Relaxed structures from a DFT study of AlMe2Cl adsorbed on bare Al(111)

They can include metastable forms and reference structures, such as a clean host or a free molecule. Learned potentials proposed many of the starting structures, and made any amorphous part.

A slab (Al65C2ClH6), relaxed in r2SCAN+rVV10 with the first 32 atoms held:
74
Lattice="11.281 0 0 -5.6405 9.7697 0 0 0 28" pbc="T T F"
Al 0 1.628 5
Al 2.82 1.628 5
Al 5.641 1.628 5
Al 8.461 1.628 5
Al -1.41 4.071 5
Al 1.41 4.071 5
Al 4.23 4.071 5
Al 7.051 4.071 5
Al -2.82 6.513 5
Al 0 6.513 5
Al 2.82 6.513 5
Al 5.641 6.513 5
Al -4.23 8.956 5
Al -1.41 8.956 5
Al 1.41 8.956 5
Al 4.23 8.956 5
Al 1.41 0.814 7.303
Al 4.23 0.814 7.303
Al 7.051 0.814 7.303
Al 9.871 0.814 7.303
Al 0 3.257 7.303
Al 2.82 3.257 7.303
Al 5.641 3.257 7.303
Al 8.461 3.257 7.303
Al -1.41 5.699 7.303
Al 1.41 5.699 7.303
Al 4.23 5.699 7.303
Al 7.051 5.699 7.303
Al -2.82 8.141 7.303
Al 0 8.141 7.303
Al 2.82 8.141 7.303
Al 5.641 8.141 7.303
Al 2.808 0.007 9.599
Al 8.453 0.002 9.625
Al 11.263 0.004 9.609
Al 1.391 2.447 9.61
Al 4.213 2.445 9.601
Al 7.044 2.442 9.615
Al 9.856 2.444 9.617
Al -2.828 4.912 9.619
Al -0.006 4.896 9.613
Al 2.798 4.898 9.611
Al 5.618 4.891 9.596
Al -4.227 7.325 9.613
Al 1.388 7.335 9.626
Al 4.213 7.337 9.612
Al -0.01 9.758 9.621
Al -1.436 7.318 9.665
Al -0.008 1.637 11.939
Al 2.801 1.64 11.921
Al 5.627 1.633 11.92
Al -1.417 4.077 11.918
Al 1.403 4.079 11.928
Al 4.205 4.076 11.921
Al 7.024 4.072 11.9
Al 2.805 6.52 11.936
Al 5.611 6.518 11.903
Al -4.239 8.971 11.907
Al -1.418 8.964 11.936
Al 1.426 8.975 11.949
Al 4.228 8.962 11.943
Al 8.459 1.637 11.953
Al -0.012 6.532 11.972
Al -2.84 6.52 12.189
Al -0.81 7.584 14.518
Cl -2.856 6.518 14.608
H 3.639 0.12 14.899
H 5.383 0.264 15.144
H 0.441 5.362 15.06
H 1.515 6.748 15.265
C -1.118 9.372 15.278
C 0.487 6.399 15.398
H -1.26 9.23 16.357
H 0.27 6.409 16.473

A slab (Al65C2ClH6), relaxed in r2SCAN+rVV10 with the first 32 atoms held:
74
Lattice="11.281 0 0 -5.6405 9.7697 0 0 0 28" pbc="T T F"
Al 0 1.628 5
Al 2.82 1.628 5
Al 5.641 1.628 5
Al 8.461 1.628 5
Al -1.41 4.071 5
Al 1.41 4.071 5
Al 4.23 4.071 5
Al 7.051 4.071 5
Al -2.82 6.513 5
Al 0 6.513 5
Al 2.82 6.513 5
Al 5.641 6.513 5
Al -4.23 8.956 5
Al -1.41 8.956 5
Al 1.41 8.956 5
Al 4.23 8.956 5
Al 1.41 0.814 7.303
Al 4.23 0.814 7.303
Al 7.051 0.814 7.303
Al 9.871 0.814 7.303
Al 0 3.257 7.303
Al 2.82 3.257 7.303
Al 5.641 3.257 7.303
Al 8.461 3.257 7.303
Al -1.41 5.699 7.303
Al 1.41 5.699 7.303
Al 4.23 5.699 7.303
Al 7.051 5.699 7.303
Al -2.82 8.141 7.303
Al 0 8.141 7.303
Al 2.82 8.141 7.303
Al 5.641 8.141 7.303
Al 2.82 0.005 9.608
Al 5.636 0.01 9.614
Al 8.45 0.011 9.616
Al 11.27 0.006 9.598
Al 9.855 2.446 9.616
Al 1.394 2.45 9.602
Al 4.237 2.471 9.641
Al -0.009 4.895 9.609
Al 2.831 4.878 9.619
Al 5.619 4.865 9.643
Al 8.45 4.883 9.615
Al -1.413 7.329 9.623
Al 1.397 7.33 9.609
Al 4.215 7.337 9.602
Al 7.046 7.324 9.608
Al 7.043 2.447 9.659
Al -0.011 1.633 11.934
Al 2.807 1.634 11.901
Al -1.421 4.07 11.938
Al 1.377 4.076 11.904
Al -2.827 6.513 11.939
Al -0.018 6.523 11.947
Al 2.798 6.538 11.905
Al 5.628 6.521 11.903
Al -4.235 8.958 11.918
Al -1.414 8.962 11.939
Al 1.405 8.965 11.937
Al 4.22 8.962 11.935
Al 5.647 1.637 11.981
Al 8.47 1.623 11.954
Al 7.046 4.06 11.983
Al 4.187 4.095 12.177
Al 6.132 2.99 14.535
Cl 4.131 4.119 14.605
H 4.908 0.724 15.001
H 7.452 5.194 15.013
H 6.653 0.551 15.217
H 8.489 3.781 15.236
C 5.808 1.231 15.354
C 7.472 4.162 15.367
H 5.691 1.4 16.432
H 7.261 4.175 16.444

A slab (Al65C2ClH6), relaxed in r2SCAN+rVV10 with the first 32 atoms held:
74
Lattice="11.281 0 0 -5.6405 9.7697 0 0 0 28" pbc="T T F"
Al 0 1.628 5
Al 2.82 1.628 5
Al 5.641 1.628 5
Al 8.461 1.628 5
Al -1.41 4.071 5
Al 1.41 4.071 5
Al 4.23 4.071 5
Al 7.051 4.071 5
Al -2.82 6.513 5
Al 0 6.513 5
Al 2.82 6.513 5
Al 5.641 6.513 5
Al -4.23 8.956 5
Al -1.41 8.956 5
Al 1.41 8.956 5
Al 4.23 8.956 5
Al 1.41 0.814 7.303
Al 4.23 0.814 7.303
Al 7.051 0.814 7.303
Al 9.871 0.814 7.303
Al 0 3.257 7.303
Al 2.82 3.257 7.303
Al 5.641 3.257 7.303
Al 8.461 3.257 7.303
Al -1.41 5.699 7.303
Al 1.41 5.699 7.303
Al 4.23 5.699 7.303
Al 7.051 5.699 7.303
Al -2.82 8.141 7.303
Al 0 8.141 7.303
Al 2.82 8.141 7.303
Al 5.641 8.141 7.303
Al 2.805 0.009 9.602
Al 8.458 0.001 9.623
Al 11.268 0.002 9.609
Al 4.219 2.448 9.598
Al 7.051 2.447 9.608
Al -1.415 2.452 9.614
Al 1.4 2.454 9.616
Al -2.814 4.913 9.643
Al 2.805 4.888 9.616
Al 5.624 4.893 9.602
Al -4.219 7.32 9.619
Al -1.431 7.307 9.642
Al 1.399 7.326 9.614
Al 4.221 7.337 9.609
Al -0.004 9.766 9.608
Al -0.008 4.889 9.659
Al -0.005 1.637 11.937
Al 2.81 1.634 11.934
Al 5.636 1.63 11.918
Al 8.457 1.633 11.938
Al 4.219 4.075 11.934
Al 7.037 4.076 11.902
Al 2.809 6.512 11.937
Al 5.607 6.519 11.905
Al -4.253 8.98 11.905
Al -1.422 8.963 11.902
Al 1.403 8.955 11.939
Al 4.212 8.965 11.947
Al -1.404 4.078 11.982
Al 1.419 4.064 11.954
Al -0.005 6.502 11.982
Al -2.864 6.537 12.176
Al -0.932 5.409 14.536
Cl -2.916 6.567 14.605
H 9.1 3.163 15.011
H 0.413 7.602 15.006
H -0.439 2.968 15.228
H 1.438 6.179 15.222
C -1.275 3.659 15.364
C 0.425 6.569 15.359
H -1.39 3.832 16.441
H 0.221 6.585 16.437

A slab (Al65C2ClH6), relaxed in r2SCAN+rVV10 with the first 32 atoms held:
74
Lattice="11.281 0 0 -5.6405 9.7697 0 0 0 28" pbc="T T F"
Al 0 1.628 5
Al 2.82 1.628 5
Al 5.641 1.628 5
Al 8.461 1.628 5
Al -1.41 4.071 5
Al 1.41 4.071 5
Al 4.23 4.071 5
Al 7.051 4.071 5
Al -2.82 6.513 5
Al 0 6.513 5
Al 2.82 6.513 5
Al 5.641 6.513 5
Al -4.23 8.956 5
Al -1.41 8.956 5
Al 1.41 8.956 5
Al 4.23 8.956 5
Al 1.41 0.814 7.303
Al 4.23 0.814 7.303
Al 7.051 0.814 7.303
Al 9.871 0.814 7.303
Al 0 3.257 7.303
Al 2.82 3.257 7.303
Al 5.641 3.257 7.303
Al 8.461 3.257 7.303
Al -1.41 5.699 7.303
Al 1.41 5.699 7.303
Al 4.23 5.699 7.303
Al 7.051 5.699 7.303
Al -2.82 8.141 7.303
Al 0 8.141 7.303
Al 2.82 8.141 7.303
Al 5.641 8.141 7.303
Al 5.618 0.008 9.61
Al 8.449 0.002 9.607
Al 11.27 0.002 9.613
Al 1.392 2.448 9.611
Al 4.212 2.446 9.607
Al -1.417 2.456 9.605
Al 7.032 2.453 9.613
Al -0.018 4.91 9.632
Al 2.811 4.885 9.604
Al 5.628 4.894 9.609
Al 1.379 7.317 9.613
Al 4.221 7.335 9.606
Al 7.043 7.332 9.609
Al -2.838 9.768 9.612
Al 8.444 4.896 9.657
Al -1.412 7.31 9.65
Al -0.014 1.632 11.925
Al 2.798 1.633 11.929
Al 5.613 1.637 11.943
Al 8.439 1.637 11.921
Al 1.393 4.071 11.91
Al 4.21 4.075 11.926
Al 2.829 6.516 11.897
Al 5.624 6.519 11.928
Al -4.253 8.962 11.933
Al -1.431 8.965 11.926
Al 1.401 8.979 11.9
Al 4.225 8.965 11.932
Al -1.454 4.079 11.955
Al 7.014 4.073 11.954
Al -2.847 6.501 11.973
Al 0.013 6.533 12.187
Al -1.944 5.439 14.523
Cl 0.082 6.526 14.609
H -0.782 3.128 14.937
H -3.209 7.67 15.013
H 8.757 3.019 15.213
H 7 6.283 15.236
C -1.65 3.667 15.322
C -3.255 6.638 15.365
H -1.488 3.827 16.395
H -3.039 6.644 16.44

A slab (Al65C2ClH6), relaxed in rev-vdW-DF2 with the first 32 atoms held:
74
Lattice="11.4311 0 0 -5.7155 9.8996 0 0 0 28.3724" pbc="T T F"
Al 0 1.65 5.066
Al 2.857 1.65 5.066
Al 5.716 1.65 5.066
Al 8.573 1.65 5.066
Al -1.429 4.125 5.066
Al 1.429 4.125 5.066
Al 4.286 4.125 5.066
Al 7.145 4.125 5.066
Al -2.857 6.6 5.066
Al 0 6.6 5.066
Al 2.857 6.6 5.066
Al 5.716 6.6 5.066
Al -4.286 9.075 5.066
Al -1.429 9.075 5.066
Al 1.429 9.075 5.066
Al 4.286 9.075 5.066
Al 1.429 0.825 7.4
Al 4.286 0.825 7.4
Al 7.145 0.825 7.4
Al 10.002 0.825 7.4
Al 0 3.3 7.4
Al 2.858 3.3 7.4
Al 5.716 3.3 7.4
Al 8.573 3.3 7.4
Al -1.429 5.775 7.4
Al 1.429 5.775 7.4
Al 4.286 5.775 7.4
Al 7.145 5.775 7.4
Al -2.857 8.249 7.4
Al 0 8.249 7.4
Al 2.858 8.249 7.4
Al 5.716 8.249 7.4
Al -1.414 2.474 9.742
Al 1.44 2.478 9.741
Al 4.298 2.47 9.725
Al 7.168 2.467 9.745
Al 2.862 4.942 9.742
Al 5.72 4.946 9.732
Al -4.256 7.408 9.739
Al 1.439 7.413 9.747
Al 4.3 7.425 9.738
Al -5.709 9.89 9.736
Al -2.852 9.898 9.732
Al 0.02 9.883 9.742
Al 0.014 4.946 9.801
Al -2.832 4.972 9.763
Al -1.433 7.392 9.77
Al 2.878 9.89 9.758
Al 0.033 1.647 12.1
Al 2.888 1.635 12.095
Al 5.751 1.633 12.095
Al 8.608 1.642 12.121
Al -1.383 4.124 12.148
Al 1.481 4.102 12.122
Al 4.319 4.11 12.096
Al 7.174 4.119 12.075
Al 2.886 6.577 12.104
Al 5.718 6.589 12.068
Al -4.278 9.084 12.067
Al -1.408 9.061 12.072
Al 1.458 9.055 12.119
Al 4.303 9.069 12.118
Al 0.033 6.57 12.161
Al -2.88 6.617 12.348
Al -0.807 5.554 14.722
Cl -2.871 6.621 14.787
H 9.461 3.231 15.136
H 0.415 7.819 15.216
H -0.207 3.107 15.352
H 1.521 6.441 15.443
C -1.08 3.76 15.509
C 0.483 6.783 15.58
H -1.204 3.899 16.598
H 0.272 6.791 16.665

A slab (Al65C2ClH6), relaxed in vdW-DF2 with the first 32 atoms held:
74
Lattice="11.5698 0 0 -5.7849 10.0198 0 0 0 28.7168" pbc="T T F"
Al 0 1.67 5.128
Al 2.892 1.67 5.128
Al 5.785 1.67 5.128
Al 8.678 1.67 5.128
Al -1.446 4.175 5.128
Al 1.446 4.175 5.128
Al 4.338 4.175 5.128
Al 7.231 4.175 5.128
Al -2.892 6.68 5.128
Al 0 6.68 5.128
Al 2.892 6.68 5.128
Al 5.785 6.68 5.128
Al -4.338 9.185 5.128
Al -1.446 9.185 5.128
Al 1.446 9.185 5.128
Al 4.338 9.185 5.128
Al 1.446 0.835 7.49
Al 4.338 0.835 7.49
Al 7.231 0.835 7.49
Al 10.124 0.835 7.49
Al 0 3.34 7.49
Al 2.892 3.34 7.49
Al 5.785 3.34 7.49
Al 8.678 3.34 7.49
Al -1.446 5.845 7.49
Al 1.446 5.845 7.49
Al 4.338 5.845 7.49
Al 7.231 5.845 7.49
Al -2.892 8.349 7.49
Al 0 8.349 7.49
Al 2.892 8.349 7.49
Al 5.785 8.349 7.49
Al 4.355 2.497 9.839
Al 7.27 2.49 9.849
Al 2.905 5.002 9.848
Al 5.807 5.007 9.847
Al -4.307 7.493 9.841
Al -1.45 7.482 9.846
Al 4.356 7.513 9.848
Al -2.88 10.01 9.846
Al -1.424 2.533 9.938
Al 1.452 2.492 9.853
Al -2.843 5.026 9.907
Al -0.003 4.965 9.907
Al 1.471 7.504 9.872
Al -5.776 10.018 9.861
Al 0.033 10.002 9.866
Al 2.922 10.002 9.889
Al 2.939 1.645 12.226
Al 5.828 1.645 12.249
Al 1.504 4.126 12.234
Al 4.386 4.154 12.232
Al 7.271 4.16 12.194
Al 0.013 6.644 12.211
Al 5.821 6.665 12.213
Al -4.284 9.14 12.218
Al -1.414 9.151 12.221
Al 0.072 1.612 12.287
Al 8.712 1.617 12.277
Al 2.928 6.649 12.263
Al 1.481 9.141 12.321
Al 4.378 9.155 12.272
Al -1.359 4.063 12.603
Al -2.866 6.657 12.705
Cl -2.836 6.566 15.16
Al -1.561 4.537 15.302
H 0.63 5.927 15.572
H 7.827 3.159 15.668
H 0.91 4.242 16.025
H 9.243 2.212 16.136
C 0.187 5.064 16.079
C 8.804 3.215 16.159
H 0.067 5.327 17.136
H 8.634 3.477 17.209
